Relaxed crystal structures

Sr2Cu3O4Br2 (I4/mmm), relaxed in PBE:
{"group": "I4/mmm", "cell": {"a": 5.511, "c": 13.858}, "sites": [["Sr", "4e", 0, 0, 0.3705], ["Cu", "2a", 0, 0, 0], ["Cu", "4c", 0, 0.5, 0], ["O", "8h", 0.2514, 0.2514, 0], ["Br", "4d", 0, 0.5, 0.25]]}

VOBr2 (Imm2), relaxed in PBE:
{"group": "Imm2", "cell": {"a": 3.582, "b": 14.823, "c": 3.82}, "sites": [["V", "2a", 0, 0, 0.073], ["O", "2a", 0, 0, 0.4989], ["Br", "4d", 0.5, 0.1203, -0.0084]]}

Ca2MnO3Br (Cmcm), relaxed in PBE:
{"group": "Cmcm", "cell": {"a": 9.938, "b": 6.625, "c": 6.624}, "sites": [["Mn", "4a", 0, 0, 0], ["O", "4c", 0, 0.1459, 0.25], ["O", "8e", 0.1953, 0, 0], ["Br", "4c", 0, 0.6343, 0.25], ["Ca", "8g", 0.2099, 0.279, 0.25]]}

Mn2O3Br (R-3m), relaxed in PBE:
{"group": "R-3m", "cell": {"a": 6.52, "c": 13.273}, "sites": [["Mn", "3a", 0, 0, 0], ["Mn", "9d", 0.5, 0, 0.5], ["O", "18h", 0.1278, 0.8722, 0.097], ["Br", "6c", 0, 0, 0.3025]]}

VOBr (I4/m), relaxed in PBE:
{"group": "I4/m", "cell": {"a": 11.297, "c": 3.288}, "sites": [["V", "8h", 0.3782, 0.1401, 0], ["O", "8h", 0.5466, 0.1369, 0], ["Br", "8h", 0.1344, 0.177, 0]]}

VOBr (R-3), relaxed in PBE:
{"group": "R-3", "cell": {"a": 13.968, "c": 6.325}, "sites": [["V", "18f", 0.2676, 0.0736, 1.019], ["O", "18f", 0.2865, 0.2248, 0.1176], ["Br", "18f", 0.1736, 0.1246, 0.7175]]}

MnOBr (R-3), relaxed in PBE:
{"group": "R-3", "cell": {"a": 13.737, "c": 6.256}, "sites": [["Mn", "18f", 0.2665, 0.0815, 1.0124], ["O", "18f", 0.2872, 0.2225, 0.1094], ["Br", "18f", 0.1743, 0.1133, 0.7125]]}

VOBr (R-3), relaxed in PBE:
{"group": "R-3", "cell": {"a": 12.666, "c": 8.464}, "sites": [["V", "18f", 0.2819, 0.0455, 0.0925], ["O", "18f", 0.2683, 0.1849, 0.0556], ["Br", "18f", 0.3067, 0.8796, 0.2557]]}

V2O2BrCl (R3), relaxed in PBE:
{"group": "R3", "cell": {"a": 13.888, "c": 6.196}, "sites": [["V", "9b", 0.2635, 0.0727, 0.019], ["V", "9b", 0.732, 0.9244, 0.9856], ["O", "9b", 0.2825, 0.2227, 0.1254], ["O", "9b", 0.7103, 0.7729, 0.8823], ["Br", "9b", 0.1829, 0.1317, 0.6976], ["Cl", "9b", 0.8364, 0.8807, 0.2514]]}

Sr2CoO3Br (P4/nmm), relaxed in PBE:
{"group": "P4/nmm", "origin": 2, "cell": {"a": 3.909, "c": 16.558}, "sites": [["Co", "2c", 0.25, 0.25, 0.1751], ["O", "4f", 0.75, 0.25, 0.1988], ["O", "2c", 0.25, 0.25, 0.0637], ["Br", "2c", 0.25, 0.25, 0.3892], ["Sr", "2c", 0.75, 0.75, 0.0874], ["Sr", "2c", 0.75, 0.75, 0.2991]]}
